Relaxed structures from a DFT study of the aqueous equilibrium [In(H2PO4)(H2O)5]²⁺ ⇌ [In(HPO4)(H2O)5]⁺ + H⁺; ligand, in any protonation state: phosphate

They can include metastable forms and fragments. Learned potentials proposed many of the starting structures.

A dissolved species (12 H, 1 In, 9 O and 1 P atoms, charge +2, singlet), relaxed in B3LYP-D4 in a continuum of water:
23
pbc="F F F"
In 0.063 -0.412 0.667
O -1.108 -0.039 -1.06
P -1.008 1.2 -1.948
O -0.967 2.513 -1.246
O -2.22 1.211 -2.969
O 0.321 0.918 -2.8
O -1.684 -0.595 1.997
O 1.887 -0.303 -0.61
O 0.039 1.748 1.128
O -0.109 -2.58 0.322
O 1.468 -0.69 2.344
H 1.047 -0.752 3.22
H -0.304 2.235 0.325
H 1.694 0.107 -1.48
H -1.832 -1.478 2.38
H 0.252 -2.881 -0.531
H 0.609 1.65 -3.374
H 2.623 0.205 -0.227
H 0.304 -3.141 1.003
H -1.699 0.031 2.743
H 0.912 2.123 1.334
H 2.054 -1.466 2.27
H -2.342 0.395 -3.487

A dissolved species (14 H, 1 In, 10 O and 1 P atoms, charge +2, singlet), relaxed in B3LYP-D4 in a continuum of water:
26
pbc="F F F"
In 0.103 0.576 -0.399
O -0.343 -2.969 0.269
P 0.956 -2.35 0.989
O 1.25 -1.092 0.188
O 0.421 -1.783 2.397
O 2.038 -3.344 1.155
O 2.004 1.241 -1.528
O -0.873 0.603 1.725
O -1.782 -0.751 -0.675
O -0.034 -0.134 -2.561
O 1.184 2.061 0.958
O -1.098 2.302 -1.032
H -1.401 2.879 -0.308
H 2.803 1.221 -0.974
H -0.601 -0.21 2.204
H -0.943 -0.267 -2.879
H -1.567 -1.658 -0.368
H 1.506 2.878 0.542
H -1.844 0.614 1.743
H 0.281 -2.448 3.093
H 0.626 2.33 1.708
H -2.561 -0.476 -0.165
H 1.959 2.145 -1.885
H 0.421 0.407 -3.228
H -0.613 -3.85 0.579
H -1.892 2.074 -1.548

A dissolved species (12 H, 1 In, 9 O and 1 P atoms, charge +2, singlet), relaxed in B3LYP-D4 in a continuum of water:
23
pbc="F F F"
In 0.302 0.604 0.389
O -1.184 -0.082 -0.957
P -1.045 -1.285 -1.889
O -1.231 -2.527 -0.894
O 0.221 -1.366 -2.671
O -2.263 -1.308 -2.902
O 1.856 0.046 -1.077
O -1.233 1.355 1.781
O 1.91 1.166 1.795
O 0.338 2.646 -0.435
O 0.405 -1.397 1.374
H 1.904 2.1 2.072
H 0.094 -1.409 2.296
H 1.434 -0.533 -1.776
H -2.036 0.807 1.83
H 0.087 3.352 0.188
H -0.126 -2.068 0.899
H -3.15 -1.277 -2.5
H 1.945 0.64 2.613
H -0.93 1.477 2.698
H 2.598 -0.459 -0.703
H 1.179 2.925 -0.84
H -1.074 -3.403 -1.289

A dissolved species (12 H, 1 In, 9 O and 1 P atoms, charge +2, singlet), relaxed in B3LYP-D4 in a continuum of water:
23
pbc="F F F"
In 0.294 0.624 0.387
O -1.186 -0.124 -0.94
P -1.029 -1.345 -1.845
O -1.159 -2.567 -0.815
O 0.224 -1.41 -2.649
O -2.265 -1.431 -2.831
O 1.842 0.076 -1.092
O -1.238 1.384 1.775
O 1.907 1.236 1.758
O 0.272 2.633 -0.515
O 0.423 -1.366 1.386
H 1.882 2.167 2.042
H 0.101 -1.379 2.304
H 1.43 -0.522 -1.779
H -2.037 0.831 1.838
H 0.007 3.361 0.074
H -0.099 -2.041 0.903
H -3.145 -1.411 -2.413
H 1.984 0.705 2.571
H -0.929 1.52 2.689
H 2.604 -0.403 -0.722
H 1.106 2.911 -0.935
H -0.986 -3.448 -1.192

A dissolved species (12 H, 1 In, 9 O and 1 P atoms, charge +2, singlet), relaxed in B3LYP-D4 in a continuum of water:
23
pbc="F F F"
In 0.299 0.613 0.39
O -1.183 -0.134 -0.933
P -1.028 -1.355 -1.838
O -1.179 -2.577 -0.812
O 0.232 -1.429 -2.63
O -2.255 -1.428 -2.838
O 1.848 0.066 -1.087
O -1.236 1.366 1.779
O 1.902 1.23 1.774
O 0.266 2.621 -0.519
O 0.433 -1.376 1.388
H 2.029 2.193 1.844
H 0.15 -1.389 2.319
H 1.433 -0.535 -1.769
H -2.04 0.819 1.828
H 0.014 3.349 0.077
H -0.111 -2.048 0.926
H -3.138 -1.398 -2.429
H 1.81 0.901 2.686
H -0.935 1.488 2.698
H 2.607 -0.414 -0.713
H 1.092 2.897 -0.954
H -1.009 -3.459 -1.189

A dissolved species with 12 outer waters (36 H, 1 In, 21 O and 1 P atoms, charge +2, singlet), relaxed in B3LYP-D4 in a continuum of water:
59
pbc="F F F"
In 1.348 0.395 0.147
O 0.029 -0.243 -1.388
P -0.205 -1.655 -1.916
O -0.764 -2.465 -0.655
O 0.999 -2.329 -2.498
O -1.371 -1.588 -2.973
O 2.845 -1.047 -0.709
O -0.258 1.688 0.953
O 2.804 0.734 1.748
O 2.142 2.023 -1.023
O 0.613 -1.291 1.464
H 2.384 1.069 2.593
H 0.044 -0.905 2.181
H 2.41 -1.651 -1.356
H -0.962 1.873 0.26
H 1.439 2.41 -1.629
H 0.039 -1.877 0.922
H -2.139 -1.006 -2.653
H 3.212 -0.139 1.961
H -0.686 1.244 1.729
H 3.2 -1.601 0.026
H 2.493 2.778 -0.459
H -0.855 -3.482 -0.76
O 1.074 -5.042 -2.74
H 1.129 -4.055 -2.685
H 1.927 -5.365 -2.411
O -1.955 2.224 -1.005
H -2.619 2.91 -0.842
H -2.448 1.446 -1.377
O -2.98 -1.196 0.573
H -2.607 -0.542 1.186
H -2.204 -1.704 0.256
O -5.66 0.172 -3.059
H -6.026 -0.683 -3.335
H -6.338 0.55 -2.476
O 3.403 -1.953 1.8
H 2.481 -2.182 2.016
H 3.966 -2.586 2.272
O -0.711 0.271 3.199
H -1.43 0.131 3.833
H 0.012 0.744 3.676
O 3.04 3.956 0.54
H 2.306 4.052 1.194
H 3.111 4.817 0.101
O -0.964 -5.012 -0.96
H -0.76 -5.5 -0.147
H -0.201 -5.182 -1.575
O 0.204 2.906 -2.582
H -0.618 2.721 -2.066
H 0.201 3.863 -2.737
O 0.921 3.824 2.276
H 0.376 3.203 1.74
H 0.347 4.576 2.485
O 1.519 1.706 3.874
H 1.321 2.601 3.506
H 1.985 1.846 4.713
O -3.189 -0.032 -1.906
H -3.275 -0.444 -1.01
H -4.099 0.022 -2.289

A dissolved species with 12 outer waters (38 H, 1 In, 22 O and 1 P atoms, charge +2, singlet), relaxed in B3LYP-D4 in a continuum of water:
62
pbc="F F F"
In 0.124 0.732 -0.014
O -0.593 -0.406 -1.696
P -0.266 -1.749 -2.337
O -0.721 -2.934 -1.389
O 1.176 -1.886 -2.745
O -1.192 -1.92 -3.604
O 2.033 0.426 -1.57
O -0.303 1.773 2.101
O 1.666 -0.108 1.296
O 1.052 2.769 -0.214
O -1.307 -0.751 0.932
H 2.514 -0.425 0.874
H -1.451 -0.66 1.902
H 1.837 -0.391 -2.093
H -0.971 2.495 1.993
H 1.725 2.857 0.506
H -2.184 -0.647 0.491
H -2.17 -1.79 -3.409
H 1.369 -0.825 1.926
H 0.525 2.21 2.39
H 2.864 0.214 -1.093
H 1.514 2.924 -1.088
H -0.141 -3.136 -0.565
O -1.694 1.887 -0.625
H -1.961 2.565 0.046
H -2.454 1.252 -0.689
O 2.13 2.917 -2.641
H 2.248 1.948 -2.513
H 3.026 3.28 -2.722
O 2.941 -3.086 -1.07
H 2.335 -2.719 -1.765
H 3.44 -3.803 -1.49
O 3.882 -0.826 0.035
H 3.725 -1.726 -0.35
H 4.761 -0.828 0.441
O 2.389 2.532 2.123
H 3.146 2.907 2.597
H 2.537 1.568 2.073
O -0.293 5.256 0.138
H 0.227 4.438 -0.018
H 0.286 5.826 0.666
O -2.08 3.676 1.374
H -1.543 4.434 1.028
H -2.898 4.037 1.745
O -1.184 -0.327 3.621
H -0.886 0.564 3.328
H -1.893 -0.194 4.268
O -3.53 -0.11 -0.565
H -3.664 -0.632 -1.394
H -4.413 0.036 -0.193
O 0.828 -2.032 2.929
H 0.086 -1.556 3.369
H 1.439 -2.298 3.633
O 0.78 -3.585 0.577
H 1.661 -3.455 0.155
H 0.772 -3.034 1.39
O -3.706 -1.691 -2.81
H -4.447 -1.647 -3.433
H -3.753 -2.582 -2.369
O -3.294 -4.005 -1.502
H -3.678 -4.051 -0.613
H -2.368 -3.706 -1.367

A dissolved species (11 H, 1 In, 9 O and 1 P atoms, charge +1, singlet), relaxed in B3LYP-D4 in a continuum of water:
22
pbc="F F F"
In 0.618 -0.037 -0.141
O -1.323 -0.552 -0.762
P -2.544 -0.122 0.121
O -3.846 -0.724 -0.614
O -2.483 -0.811 1.469
O -2.63 1.394 0.161
O 0.097 -0.77 1.889
O 1.315 0.576 -2.154
O -0.104 2.039 0.143
O 1.497 -2.009 -0.68
O 2.569 0.568 0.711
H 2.191 0.244 -2.416
H -1.118 1.962 0.193
H 3.284 0.675 0.058
H 0.343 -0.166 2.61
H 1.783 -2.538 0.086
H -4.063 -0.277 -1.45
H 1.333 1.538 -2.3
H -0.917 -0.837 1.895
H 2.918 -0.03 1.397
H 0.89 -2.58 -1.184
H 0.192 2.458 0.968

A dissolved species (13 H, 1 In, 10 O and 1 P atoms, charge +1, singlet), relaxed in B3LYP-D4 in a continuum of water:
25
pbc="F F F"
In -0.719 0.464 -0.379
O 1.002 -1.43 2.27
P 1.979 -0.491 1.4
O 1.047 0.536 0.787
O 2.426 -1.403 0.151
O 3.137 -0.011 2.185
O -1.873 0.959 1.613
O 0.212 -1.356 -1.592
O -1.343 -1.541 0.712
O -2.357 0.551 -1.606
O 0.688 1.482 -2.031
O -0.749 2.783 -0.132
H 1.448 -2.095 2.823
H 3.105 -2.071 0.347
H -2.405 0.194 1.89
H -2.496 1.703 1.564
H 0.428 -1.108 -2.505
H 1.069 -1.58 -1.172
H -0.66 -1.754 1.383
H -1.318 -2.279 0.081
H -2.645 -0.351 -1.815
H 1.588 1.116 -2.017
H 0.366 1.33 -2.935
H -0.295 3.169 -0.9
H -1.634 3.183 -0.122

A dissolved species (11 H, 1 In, 9 O and 1 P atoms, charge +1, singlet), relaxed in B3LYP-D4 in a continuum of water:
22
pbc="F F F"
In 0.593 -0.174 -0.024
O -1.339 -0.496 -0.783
P -2.574 -0.008 0.049
O -3.871 -0.441 -0.803
O -2.663 -0.777 1.352
O -2.526 1.504 0.185
O -0.111 -0.948 1.928
O 1.407 0.398 -2.013
O 0.034 1.91 0.509
O 1.312 -2.213 -0.504
O 2.57 0.226 0.887
H 2.178 0.992 -1.982
H 0.413 2.579 -0.086
H 2.8 1.169 0.961
H 0.145 -0.408 2.694
H 2.061 -2.256 -1.124
H -3.984 0.064 -1.626
H 0.762 0.826 -2.604
H -1.125 -0.936 1.881
H 3.324 -0.205 0.448
H 1.568 -2.748 0.269
H -0.975 1.939 0.386

A dissolved species (9 H, 1 In, 8 O and 1 P atoms, charge +1, singlet), relaxed in B3LYP-D4 in a continuum of water:
19
pbc="F F F"
In -0.14 -0.364 -0.083
O -0.595 1.768 -0.179
P 0.417 2.175 0.934
O 1.013 0.788 1.35
O -0.093 3.015 2.055
O 1.564 2.98 0.124
O -1.726 -0.859 1.404
O 1.434 -0.379 -1.667
O -1.484 -0.978 -1.715
O 0.547 -2.417 0.311
H 2.26 0.053 -1.384
H 1.447 -2.61 -0.006
H -1.437 -1.924 -1.943
H -2.498 -1.33 1.042
H 0.524 -2.68 1.248
H 2.105 3.555 0.69
H -2.081 -0.079 1.865
H 1.168 0.075 -2.487
H -2.426 -0.786 -1.56

A dissolved species (9 H, 1 In, 8 O and 1 P atoms, charge +1, singlet), relaxed in B3LYP-D4 in a continuum of water:
19
pbc="F F F"
In 0.277 -0.203 -0.157
O -0.354 1.853 0.173
P -1.836 1.618 -0.269
O -2.752 1.61 1.066
O -1.81 0.117 -0.692
O -2.378 2.601 -1.251
O -0.28 -0.942 1.878
O 0.432 -2.338 -0.657
O 2.364 -0.028 0.519
O 1.06 0.242 -2.188
H -3.1 2.486 1.303
H -1.062 -0.49 2.244
H 0.421 -0.842 2.545
H 0.558 -2.932 0.105
H 1.117 -2.574 -1.307
H 2.528 0.719 1.123
H 2.718 -0.818 0.966
H 0.367 0.294 -2.87
H 1.731 -0.374 -2.531

A dissolved species (13 H, 1 In, 10 O and 1 P atoms, charge +1, singlet), relaxed in B3LYP-D4 in a continuum of water:
25
pbc="F F F"
In -0.152 0.093 0.5
O 1.117 0.705 -1.113
P 1.641 -0.237 -2.241
O 2.526 0.699 -3.217
O 2.609 -1.256 -1.677
O 0.466 -0.81 -3.019
O -1.251 -1.058 -1.085
O 0.047 2.437 0.544
O -1.106 -1.58 1.814
O 0.72 0.608 2.493
O -2.237 0.877 0.961
O 1.449 -1.509 0.672
H 1.998 1.337 -3.725
H -0.701 -1.005 -1.939
H -2.126 -0.686 -1.284
H 0.416 2.672 -0.324
H -0.726 3.011 0.677
H -1.763 -2.106 1.328
H -1.569 -1.253 2.604
H 0.72 -0.114 3.143
H 0.319 1.377 2.934
H -2.556 1.561 0.347
H -2.921 0.185 0.96
H 1.984 -1.549 -0.183
H 1.096 -2.399 0.83

A dissolved species (13 H, 1 In, 10 O and 1 P atoms, charge +1, singlet), relaxed in B3LYP-D4 in a continuum of water:
25
pbc="F F F"
In -0.284 -0.381 -0.241
O 1.239 1.132 -0.117
P 1.209 2.318 0.893
O 2.602 3.111 0.684
O 0.124 3.306 0.523
O 1.148 1.777 2.315
O -2.512 -0.923 -0.078
O -0.49 -2.664 0.123
O -0.659 -0.587 -2.418
O -0.25 -0.363 1.972
O -1.566 1.545 -0.503
O 1.721 -1.311 -0.995
H -1.023 2.332 -0.191
H -0.51 -3.183 -0.699
H 2.018 -2.143 -0.592
H 0.329 0.431 2.255
H -3.041 -0.167 0.229
H -0.125 -1.272 -2.856
H 3.38 2.612 0.985
H -2.696 -1.655 0.533
H 0.136 -1.162 2.367
H -1.586 -0.775 -2.649
H 2.388 -0.642 -0.759
H -1.78 1.711 -1.435
H 0.23 -3.048 0.653

A dissolved species (9 H, 1 In, 8 O and 1 P atoms, charge +1, singlet), relaxed in B3LYP-D4 in a continuum of water:
19
pbc="F F F"
In 0.289 -0.247 -0.122
O -0.374 1.801 0.182
P -1.847 1.545 -0.283
O -2.787 1.563 1.033
O -1.801 0.037 -0.673
O -2.375 2.503 -1.297
O -0.28 -1.012 1.891
O 0.451 -2.348 -0.756
O 2.356 -0.17 0.628
O 1.2 0.235 -2.097
H -3.155 2.44 1.234
H -0.924 -0.444 2.351
H 0.459 -1.139 2.513
H 0.061 -2.984 -0.13
H 1.357 -2.661 -0.93
H 2.928 0.473 0.172
H 2.436 0.022 1.58
H 0.702 0.907 -2.596
H 1.305 -0.522 -2.7

A dissolved species (9 H, 1 In, 8 O and 1 P atoms, charge +1, singlet), relaxed in B3LYP-D4 in a continuum of water:
19
pbc="F F F"
In 0.276 -0.186 -0.154
O -0.359 1.866 0.183
P -1.841 1.63 -0.264
O -2.758 1.612 1.069
O -1.81 0.132 -0.695
O -2.384 2.618 -1.24
O -0.285 -0.927 1.879
O 0.43 -2.322 -0.654
O 2.361 0.006 0.522
O 1.059 0.244 -2.189
H -3.11 2.486 1.311
H -1.078 -0.489 2.237
H 0.409 -0.815 2.552
H 0.558 -2.916 0.107
H 1.114 -2.558 -1.306
H 2.487 0.565 1.31
H 2.802 -0.84 0.719
H 0.371 0.249 -2.878
H 1.758 -0.353 -2.51

A dissolved species with 12 outer waters (35 H, 1 In, 21 O and 1 P atoms, charge +1, singlet), relaxed in B3LYP-D4 in a continuum of water:
58
pbc="F F F"
In 0.728 0.37 -0.888
O -1.369 0.472 -1.321
P -2.418 0.765 -0.196
O -3.816 0.973 -0.92
O -2.483 -0.453 0.731
O -2.087 2.063 0.516
O 0.2 -0.838 0.885
O 1.2 1.369 -2.801
O 0.507 2.376 -0.039
O 1.052 -1.569 -1.919
O 2.853 0.345 -0.262
H 2.149 1.674 -2.794
H 1.123 2.729 0.669
H 3.001 0.515 0.717
H 0.467 -0.422 1.76
H 1.011 -1.443 -2.9
H -4.148 0.171 -1.439
H 1.082 0.741 -3.556
H -0.794 -0.874 0.92
H 3.25 -0.54 -0.465
H 1.953 -1.92 -1.709
H -0.435 2.447 0.278
O 0.56 -0.69 -4.439
H 0.772 -0.976 -5.34
H -0.412 -0.821 -4.31
O -3.712 -2.692 -0.15
H -3.209 -1.908 0.196
H -3.035 -3.338 -0.401
O -1.381 1.958 3.159
H -1.622 2.043 2.203
H -1.984 1.25 3.467
O -4.576 -1.158 -2.266
H -4.34 -1.824 -1.573
H -3.814 -1.185 -2.882
O 3.154 0.883 2.307
H 3.921 0.578 2.814
H 2.34 0.574 2.786
O 3.705 2.136 -2.267
H 3.656 1.551 -1.481
H 4.44 1.79 -2.798
O -0.72 -1.582 4.668
H -1.548 -1.278 4.223
H -0.6 -2.501 4.382
O -2.856 -0.437 3.385
H -2.795 -0.456 2.391
H -3.784 -0.609 3.603
O 0.738 0.246 3.238
H 0.352 -0.451 3.823
H 0.049 0.963 3.218
O -1.964 -1.096 -3.462
H -1.756 -0.543 -2.665
H -1.794 -2.007 -3.175
O 3.572 -2.153 -1.046
H 3.671 -2.847 -0.373
H 4.311 -2.281 -1.663
O 2.159 3.365 1.773
H 2.788 3.975 1.359
H 2.687 2.573 2.029

A dissolved species with 12 outer waters (37 H, 1 In, 22 O and 1 P atoms, charge +1, singlet), relaxed in B3LYP-D4 in a continuum of water:
61
pbc="F F F"
In -0.344 -0.454 -0.63
O 1.079 1.155 -0.365
P 0.881 2.478 0.435
O 2.226 3.309 0.232
O -0.236 3.31 -0.187
O 0.672 2.163 1.91
O -2.542 -1.207 -0.637
O -0.015 -2.447 0.332
O -0.624 -1.388 -2.644
O -1 0.141 1.404
O -1.432 1.293 -1.623
O 1.87 -1.197 -1.333
H -1.056 2.118 -1.224
H 0.298 -3.091 -0.355
H 1.844 -2.094 -1.717
H -0.421 0.832 1.818
H -3.146 -0.464 -0.41
H -0.127 -0.89 -3.378
H 3.042 2.816 0.55
H -2.704 -1.927 0.018
H -1.324 -0.493 2.11
H -1.566 -1.369 -2.879
H 2.258 -0.63 -2.018
H -2.383 1.303 -1.357
H 0.706 -2.37 1.026
O 0.736 -0.096 -4.439
H 0.177 0.281 -5.135
H 1.111 0.685 -3.941
O 1.792 1.868 -2.958
H 1.601 1.57 -2.039
H 1.311 2.726 -3.015
O 0.29 -2.518 4.491
H 0.894 -2.487 3.712
H 0.208 -3.458 4.714
O 0.369 4.264 -2.692
H -0.461 4.292 -3.191
H 0.106 3.993 -1.777
O 2.54 0.418 2.714
H 1.809 1.062 2.492
H 2.702 0.522 3.664
O -2.515 -3.231 1.198
H -1.562 -3.231 0.956
H -2.837 -4.134 1.062
O 1.812 -2.139 2.222
H 2.1 -1.195 2.36
H 2.626 -2.649 2.094
O -1.95 -1.475 3.275
H -1.185 -1.874 3.757
H -2.288 -2.196 2.704
O -2.667 3.177 1.08
H -1.784 3.281 0.642
H -3.081 4.052 1.033
O 0.737 -3.726 -1.915
H 0.651 -4.642 -2.22
H 0.109 -3.19 -2.441
O -3.841 1.2 -0.352
H -3.525 1.948 0.223
H -4.689 1.478 -0.729
O 4.284 1.901 1.162
H 4.68 1.347 0.472
H 3.777 1.278 1.737
